Relaxed surfaces of YNi7O12 (Im-3)

Miller indices refer to the conventional cell with roughly a = 7.2 Å. A slab's termination, or an adsorbate's site, needn't be the most stable one. Unless it was free, the lattice is the bulk crystal's, which may come from another functional.

A (110) slab (28 Ni, 48 O and 4 Y atoms, net moment 11.1 μB), relaxed in RPBE with the first 42 atoms held:
80
Lattice="6.2964 0 0 -2.0988 11.8726 0 0 0 25.582" pbc="T T F"
O 1.12 9.196 6.007
O 2.317 8.759 6.144
O 4.639 0.532 7.093
O 2.065 4.147 7.088
O 0.415 6.425 7.095
O 4.252 10.133 7.114
O 2.309 1.614 7.303
O 4.425 7.541 7.296
Ni 1.943 5.81 7.847
Ni 3.155 8.87 7.945
Ni 4.074 11.768 7.859
Ni 3.145 0.026 8.012
Ni 1.071 2.92 7.999
Ni 5.222 5.951 8.015
Y 4.035 2.865 8.139
Y -0.147 8.812 8.098
O -0.226 4.279 8.565
O 1.926 10.259 8.616
O -0.178 1.648 8.667
O 3.589 5.217 8.671
O 1.917 7.554 8.702
O -0.581 11.189 8.709
O 3.639 1.051 9.626
O 2.177 3.084 9.633
O -0.564 6.954 9.638
O 4.248 8.996 9.58
O 4.768 3.372 10.427
O 0.571 9.308 10.427
Ni 2.099 1.484 10.546
Ni 5.247 1.484 10.546
Ni 0 4.452 10.546
Ni 3.148 4.452 10.546
Ni 1.049 7.42 10.546
Ni 4.198 7.42 10.546
Ni -1.049 10.389 10.546
Ni 2.099 10.389 10.546
O 1.528 5.533 10.665
O 3.627 11.469 10.665
O 0.571 1.922 11.541
O 4.101 5.834 11.541
O 2.67 7.858 11.541
O -0.097 11.77 11.541
O 2.767 3.673 12.329
O 0.113 7.256 12.262
O -1.541 9.534 12.257
O 4.427 1.33 12.399
O 0.117 4.537 12.421
O 2.232 10.5 12.427
Y 2.059 5.982 12.965
Y -2.019 11.774 12.977
Ni 1.134 2.943 13.12
Ni 5.189 6.041 13.147
Ni 0.005 8.916 13.101
Ni 1.059 11.868 13.11
Ni 4.267 3.004 13.199
Ni 3.101 8.918 13.161
O 1.877 1.297 13.865
O 3.893 7.314 13.89
O 1.475 8.227 13.985
O -0.097 10.544 13.959
O 5.774 2.583 14.279
O 4.258 4.581 14.266
O 1.522 4.123 14.645
O 3.573 10.129 14.711
Ni -0.268 4.361 14.906
O 4.003 0.196 14.984
O -0.219 6.178 15.07
Ni 2.254 0.621 15.619
Ni 1.04 7.441 15.748
Ni 2.042 10.322 15.744
Ni 5.177 1.543 15.808
Ni 3.036 4.28 15.778
Ni 3.931 7.47 15.797
Ni -1.13 10.318 15.791
O 0.453 0.411 16.027
O 2.594 6.192 16.036
O -0.881 8.515 16.08
O 3.629 2.58 16.257
O 2.258 8.651 16.481
O 0.455 10.921 16.649

A (110) slab with N added as an adsorbate (1 N, 28 Ni, 48 O and 4 Y atoms, net moment 6.8 μB), relaxed in RPBE with the first 56 atoms held:
81
Lattice="6.2964 0 0 -2.0988 11.8726 0 0 0 25.582" pbc="T T F"
O 1.118 9.226 5.975
O 2.312 8.79 6.112
O 4.635 0.531 7.06
O 2.061 4.149 7.058
O 0.42 6.424 7.071
O 4.246 10.134 7.092
O 2.297 1.606 7.252
O 4.419 7.542 7.265
Ni 1.945 5.807 7.831
Ni 4.066 11.768 7.838
Ni 3.16 8.871 7.935
Ni 3.135 0.02 7.975
Ni 1.065 2.916 7.965
Ni 5.219 5.948 7.983
Y 4.036 2.857 8.109
Y -0.141 8.811 8.076
O -0.178 1.646 8.65
O -0.226 4.278 8.552
O 1.937 10.262 8.609
O 3.59 5.216 8.653
O 1.929 7.553 8.693
O -0.583 11.186 8.686
O 3.627 1.047 9.551
O 2.196 3.071 9.551
O -0.571 6.983 9.551
O 4.294 9.007 9.551
O 4.768 3.372 10.427
O 0.571 9.308 10.427
Ni 2.099 1.484 10.546
Ni 5.247 1.484 10.546
Ni 0 4.452 10.546
Ni 3.148 4.452 10.546
Ni 1.049 7.42 10.546
Ni 4.198 7.42 10.546
Ni -1.049 10.389 10.546
Ni 2.099 10.389 10.546
O 1.528 5.533 10.665
O 3.627 11.469 10.665
O 0.571 1.922 11.541
O 4.101 5.834 11.541
O 2.67 7.858 11.541
O -0.097 11.77 11.541
O 4.294 1.313 12.24
O 2.67 3.611 12.24
O 0.097 7.25 12.24
O -1.528 9.547 12.24
O 0.097 4.521 12.417
O 2.196 10.457 12.417
Y 0 0 13.117
Ni 3.148 0 13.117
Ni 1.049 2.968 13.117
Ni 4.198 2.968 13.117
Ni -1.049 5.936 13.117
Y 2.099 5.936 13.117
Ni 0 8.904 13.117
Ni 3.148 8.904 13.117
O 1.874 1.305 13.873
O 3.946 7.269 13.876
O 1.505 8.219 13.958
O -0.106 10.535 13.973
O 5.694 2.478 14.225
O 4.195 4.505 14.274
O 1.494 4.004 14.715
O 3.576 10.076 14.694
Ni -0.3 4.273 14.884
O -0.103 6.088 14.888
O 4.069 0.251 14.995
Ni 2.268 0.498 15.535
Ni 0.943 7.519 15.74
Ni 2.05 10.343 15.739
Ni 2.926 4.599 15.772
Ni 3.923 7.515 15.756
Ni -1.113 10.233 15.781
O 0.511 0.241 15.926
Ni 5.335 1.48 15.915
O 2.496 6.376 15.998
O -0.816 8.431 16.059
O 2.168 8.729 16.505
O 0.481 10.906 16.634
N 4.567 2.468 17.046
O 3.681 3.272 17.207

A (110) slab with N added as an adsorbate (1 N, 28 Ni, 48 O and 4 Y atoms, net moment 12.3 μB), relaxed in RPBE with the first 54 atoms held:
81
Lattice="6.2964 0 0 -2.0988 11.8726 0 0 0 25.582" pbc="T T F"
O 0.559 10.895 6.528
O 2.3 8.621 6.64
O 3.499 2.385 6.846
O -0.801 8.478 7.033
O 0.471 0.418 7.055
O 2.584 6.182 7.199
Ni 2.319 0.877 7.343
Ni 5.177 1.468 7.281
Ni 2.992 4.195 7.322
Ni 1.026 7.426 7.343
Ni 3.972 7.446 7.343
Ni -1.017 10.311 7.342
Ni 2.103 10.303 7.401
O -0.255 6.124 8.016
Ni -0.351 4.301 8.173
O 4.141 0.129 8.256
O 1.448 4.086 8.432
O 3.657 10.078 8.399
O 5.699 2.517 8.86
O 4.176 4.518 8.862
O 1.496 8.208 9.113
O -0.112 10.561 9.13
O 1.886 1.316 9.22
O 3.957 7.287 9.244
Y 0 0 9.965
Ni 3.148 0 9.965
Ni 1.049 2.968 9.965
Ni 4.198 2.968 9.965
Ni -1.049 5.936 9.965
Y 2.099 5.936 9.965
Ni 0 8.904 9.965
Ni 3.148 8.904 9.965
O 0.097 4.521 10.665
O 2.196 10.457 10.665
O 4.294 1.313 10.842
O 2.67 3.611 10.842
O 0.097 7.25 10.842
O -1.528 9.547 10.842
O 0.571 1.922 11.541
O 4.101 5.834 11.541
O 2.67 7.858 11.541
O -0.097 11.77 11.541
O 1.528 5.533 12.417
O 3.627 11.469 12.417
Ni 2.099 1.484 12.536
Ni 5.247 1.484 12.536
Ni 0 4.452 12.536
Ni 3.148 4.452 12.536
Ni 1.049 7.42 12.536
Ni 4.198 7.42 12.536
Ni -1.049 10.389 12.536
Ni 2.099 10.389 12.536
O 4.768 3.372 12.655
O 0.571 9.308 12.655
O -0.562 6.955 13.437
O 3.638 1.042 13.455
O 2.182 3.082 13.45
O 4.225 8.996 13.499
O -0.177 1.651 14.412
O 3.595 5.213 14.408
O 1.913 7.551 14.396
O -0.59 11.191 14.366
O -0.215 4.282 14.512
O 1.899 10.242 14.484
Y 4.038 2.857 14.946
Y -0.137 8.833 14.981
Ni 3.135 0.023 15.071
Ni 1.075 2.919 15.081
Ni 5.232 5.953 15.058
Ni 1.948 5.803 15.237
Ni 3.15 8.854 15.151
Ni 4.059 11.777 15.219
O 2.305 1.615 15.777
O 4.446 7.533 15.759
O 4.222 10.146 15.939
O 4.629 0.542 15.986
O 2.072 4.142 15.996
O 0.423 6.425 15.993
O 2.554 8.596 17.158
O 0.583 9.521 17.217
N 1.571 9.029 17.794

A (110) slab (21 Ni, 36 O and 3 Y atoms, net moment 20.8 μB), relaxed in r2SCAN with the first 20 atoms held:
60
Lattice="6.1904 0 0 -2.0635 5.8364 0 0 0 29.5808" pbc="T T F"
O 1.513 3.307 12.704
Ni 1.032 1.459 12.792
Ni 4.127 1.459 12.792
Ni 0 4.377 12.792
Ni 3.095 4.377 12.792
O -1.513 5.447 12.88
O -0.55 1.918 13.763
O 2.135 5.716 13.763
O 1.992 1.288 14.437
O 3.576 3.529 14.437
O -0.072 4.428 14.645
Y 0 0 15.32
Ni 3.095 0 15.32
Ni -1.032 2.918 15.32
Ni 2.063 2.918 15.32
O 4.199 1.408 15.994
O 0.55 2.307 16.202
O 2.135 4.548 16.202
O 1.992 0.12 16.876
O 4.677 3.918 16.876
O 5.565 0.442 7.216
Ni 0.907 1.561 7.638
O 2.532 2.587 7.551
Ni 2.957 4.461 7.638
Ni 4.117 1.466 7.791
O -0.28 2.848 8.383
O 1.349 5.151 8.383
Ni -0.384 4.649 8.489
O 1.413 0.532 9.192
O 4.096 4.327 9.192
O 3.856 1.651 9.641
Ni 3.103 0.04 10.243
Ni 6.15 0.029 10.196
Ni 5.124 2.897 10.243
Y 2.075 2.91 10.421
O 0.148 4.273 10.884
O 0.115 1.616 11.067
O 2.642 5.189 11.067
O 2.605 0.998 11.831
O 4.054 3.048 11.831
O 5.675 0.365 17.676
Ni 4.169 1.429 17.84
Ni -0.014 4.387 17.823
Ni 1.051 1.455 17.866
Ni 3.106 4.36 17.866
O 2.639 2.511 18.016
O 0.032 2.818 18.78
O 1.481 4.867 18.78
O 1.489 0.695 19.585
O 3.968 4.201 19.585
O 4.259 1.366 19.668
Ni 3.093 0.046 20.36
Ni 6.072 0.084 20.42
Ni 5.115 2.905 20.36
Y 1.806 3.1 20.373
O 0.059 4.336 21.051
O 0.024 1.748 21.245
O 2.487 5.231 21.245
O 3.002 1.463 21.976
O 3.748 2.519 21.976

A (100) slab (21 Ni, 36 O and 3 Y atoms, net moment 18.7 μB), relaxed in r2SCAN with the first 20 atoms held:
60
Lattice="7.1481 0 0 0 7.1481 0 0 0 24.774" pbc="T T F"
O 1.372 3.574 11.224
O 5.776 3.574 11.224
O 0 1.248 11.348
O 0 5.9 11.348
Ni 1.787 1.787 11.763
Ni 5.361 1.787 11.763
Ni 1.787 5.361 11.763
Ni 5.361 5.361 11.763
O 3.574 2.326 12.178
O 3.574 4.822 12.178
O 2.202 0 12.302
O 4.946 0 12.302
Y 0 0 13.55
Ni 3.574 0 13.55
O 1.248 2.202 13.55
O 5.9 2.202 13.55
Ni 0 3.574 13.55
Ni 3.574 3.574 13.55
O 1.248 4.946 13.55
O 5.9 4.946 13.55
O 1.937 0.008 7.531
O 3.54 2.286 7.904
O 3.506 4.869 7.901
O 4.622 0 7.952
Ni 1.791 1.666 8.2
Ni 1.76 5.489 8.185
Ni 5.256 1.694 8.255
Ni 5.236 5.457 8.258
O 1.38 3.589 8.622
O 5.681 3.569 8.634
O 7.106 1.374 8.717
O 7.051 5.795 8.711
Y 3.507 3.588 9.829
Ni 7.123 3.574 9.869
Ni 7.12 0.006 9.973
O 2.394 1.411 10.027
O 2.233 5.901 10.007
Ni 3.59 7.145 10.017
O 4.921 1.253 10.077
O 4.729 5.699 10.08
O 2.147 7.132 14.741
O 5.004 0.014 14.765
O 3.595 2.329 14.919
O 3.573 4.843 14.93
Ni 1.835 1.802 15.339
Ni 1.796 5.369 15.349
Ni 5.295 1.759 15.4
Ni 5.35 5.443 15.418
O 0.023 5.985 15.756
O 7.106 1.401 15.98
O 5.651 3.628 16.036
O 1.552 3.621 16.07
Ni 0.821 0.036 16.866
Ni 0.012 3.081 16.912
Y 3.621 3.642 16.92
Ni 3.5 0.038 17.216
O 4.638 1.497 17.155
O 4.643 5.776 17.156
O 2.133 5.924 17.226
O 2.12 1.273 17.283

A (310) slab (35 Ni, 60 O and 5 Y atoms, net moment 32.3 μB), relaxed in r2SCAN with the first 40 atoms held:
100
Lattice="7.1481 0 0 -3.574 11.3021 0 0 0 26.5089" pbc="T T F"
Ni 1.787 0 11.435
Ni 5.361 0 11.435
Ni 0 5.651 11.435
Ni 3.574 5.651 11.435
O 0 0.223 12.078
O 3.574 3.954 12.185
O -1.372 7.858 12.171
O 1.372 7.858 12.171
O 2.326 1.564 12.394
O 4.822 1.564 12.394
Ni 1.787 3.391 12.566
Ni 5.361 3.391 12.566
Ni 0 9.042 12.566
Y 3.574 9.042 12.566
O -1.248 5.217 12.737
O 1.248 5.217 12.737
O 0 2.827 12.946
O -1.372 10.226 12.96
O 1.372 10.226 12.96
O 3.574 6.558 13.053
Ni 0 1.13 13.696
Ni 3.574 1.13 13.696
Ni -1.787 6.781 13.696
Ni 1.787 6.781 13.696
O 0 7.004 14.338
O 2.202 3.337 14.431
O 4.946 3.337 14.431
O 3.574 10.736 14.446
O -2.326 8.345 14.654
O 2.326 8.345 14.654
Y 0 4.521 14.826
Ni 3.574 4.521 14.826
Ni -1.787 10.172 14.826
Ni 1.787 10.172 14.826
O 2.326 0.696 14.998
O 4.822 0.696 14.998
O 2.202 5.705 15.221
O 4.946 5.705 15.221
O 0 9.608 15.206
O 0 2.037 15.314
O 0 1.501 7.601
O 2.107 5.602 7.712
O 5.041 5.602 7.712
O -2.083 10.646 8.149
O 2.083 10.646 8.149
Ni 1.644 1.186 8.171
Ni 5.504 1.186 8.171
Y 0 6.66 8.195
Ni 3.574 6.668 8.218
O 3.574 0.751 8.331
O 2.278 2.928 8.348
O 4.87 2.928 8.348
O 0 4.428 8.441
O -2.24 7.926 8.515
O 2.24 7.926 8.515
Ni 0 10.353 8.988
Ni 1.738 4.501 9.128
Ni 5.41 4.501 9.128
Ni 3.574 10.133 9.188
O 0 8.522 9.66
O 3.574 4.811 9.76
O 1.373 1.143 10.046
O 5.775 1.143 10.046
O -1.25 6.098 10.144
O 1.25 6.098 10.144
Y 3.574 2.317 10.204
Ni -1.779 7.921 10.279
Ni 1.779 7.921 10.279
Ni 0 2.315 10.418
O -2.361 9.695 10.544
O 2.361 9.695 10.544
O 1.323 3.534 10.703
O 5.825 3.534 10.703
O 3.574 7.365 10.735
O 0 11.121 10.734
Ni 3.574 7.91 15.897
Ni 1.798 2.226 15.984
Ni 5.35 2.226 15.984
Ni 0 7.912 16.08
O 3.574 2.168 16.739
O -2.136 10.317 16.717
O 2.136 10.317 16.717
O 0 6.135 16.776
Y 0 11.227 16.86
O -2.152 7.601 17.047
O 2.152 7.601 17.047
Ni 0 0.093 17.225
Ni 1.838 5.809 17.161
Ni 5.31 5.809 17.161
O 1.581 3.905 17.266
O 5.567 3.905 17.266
Ni 3.574 3.813 17.373
O 1.233 1.391 17.675
O 5.915 1.391 17.675
Ni 0 2.769 17.777
O 0 9.03 17.818
O 3.574 5.504 17.862
Ni -1.94 9.087 18.149
Ni 1.94 9.087 18.149
O 3.574 9.641 18.768

A (321) slab (42 Ni, 72 O and 6 Y atoms, net moment 40.6 μB), relaxed in r2SCAN with the first 48 atoms held:
120
Lattice="6.1904 0 0 -2.0635 15.4416 0 0 0 28.6605" pbc="T T F"
O 3.576 0.063 11.914
O 4.199 2.686 12.126
O 1.992 4.237 12.302
Ni 2.063 6.066 12.602
Ni 5.159 6.066 12.602
Ni 1.032 13.787 12.602
Ni 4.127 13.787 12.602
O 2.135 7.896 12.902
O -0.072 9.447 13.079
O 0.55 12.069 13.29
O 1.992 1.757 13.381
O -0.55 14.538 13.369
O 5.64 0.84 13.479
Y 0 3.309 13.557
Ni 3.095 3.309 13.557
O 0.55 5.778 13.636
Ni -1.032 11.03 13.557
Ni 2.063 11.03 13.557
O 4.199 4.86 13.733
O 4.677 7.521 13.746
O 3.576 9.99 13.824
O 4.199 12.612 14.036
O 1.992 14.164 14.212
Ni 1.032 0.551 14.512
Ni 4.127 0.551 14.512
Ni 0 8.272 14.512
Ni 3.095 8.272 14.512
O 4.199 2.381 14.813
O 1.992 3.932 14.989
O 2.614 6.555 15.201
O 1.513 9.023 15.279
O 1.992 11.684 15.292
O -0.55 10.767 15.389
O 2.614 0.263 15.546
Ni 1.032 5.515 15.468
Ni 4.127 5.515 15.468
Y 0 13.236 15.468
Ni 3.095 13.236 15.468
O 4.199 14.787 15.644
O 0.55 2.006 15.656
O -0.55 4.475 15.735
O 0.072 7.098 15.946
O 4.055 8.649 16.123
Ni 2.063 2.757 16.423
Ni 5.159 2.757 16.423
Ni 1.032 10.478 16.423
Ni 4.127 10.478 16.423
O 4.199 12.307 16.723
O 3.736 2.962 7.655
O 1.473 1.869 7.792
O -0.105 5.614 8.047
Ni 4.928 4.248 8.125
Y 1.805 4.141 8.153
O 4.021 15.071 8.511
Ni -0.035 1.427 8.758
Ni 2.984 1.623 8.764
O -0.054 3.272 9.075
O 3.669 5.023 9.212
O 4.565 7.539 9.511
O 3.945 12.787 9.527
O 4.576 1.176 9.673
Ni -0.131 6.508 9.739
O 1.594 11.91 9.691
Ni -1.121 14.259 9.749
O 2.186 0.254 9.818
Ni 3.032 6.673 9.853
Y 2.171 14.237 9.886
O 1.458 5.621 9.975
O 2.513 2.944 10.131
O 2.356 8.331 10.291
O 0.031 9.687 10.411
Ni 0.914 3.818 10.748
Ni 3.97 3.879 10.736
Ni 0.086 11.498 10.68
Ni 3.08 11.625 10.692
O 0.027 13.351 10.929
O 4.02 14.972 11.206
O 5.532 4.739 11.275
O 0.474 2.08 11.395
O -0.006 7.313 11.425
Y 4.299 8.796 11.533
Ni 2.04 1.066 11.603
Ni 5.112 1.097 11.627
O 3.58 6.298 11.631
Ni 1.12 8.837 11.6
O 4.665 11.17 11.608
O 2.135 10.404 11.806
O 2.612 13.044 11.898
O 1.871 13.85 16.863
O 3.592 3.604 17.03
O 4 6.285 17.149
O 4.753 0.99 17.191
Ni 3.114 0.101 17.34
O 1.513 4.843 17.326
Y 2.151 7.789 17.314
Ni -0.989 7.743 17.394
O 2.639 10.136 17.442
Ni -2.004 15.357 17.451
O 0.152 9.252 17.609
O -0.461 14.391 17.72
O 2.029 1.485 17.752
O 0.527 11.895 17.804
O -0.292 3.213 18.061
Ni -0.041 4.907 18.322
Ni 3.139 4.953 18.282
Ni 2.136 12.763 18.307
O 0.272 6.715 18.441
Ni -1.103 12.729 18.391
O 3.588 13.744 18.775
O 4.056 8.317 18.856
Ni 0.652 10.409 19.016
Ni 3.272 10.038 19.319
O -1.349 11.066 19.256
O 4.646 5.086 19.376
O 2.544 6.313 19.507
O 2.117 11.489 19.68
O 1.645 9.033 19.786
Ni 4.227 6.828 19.983
Ni 0.999 7.279 20.028
O -0.526 7.303 20.848
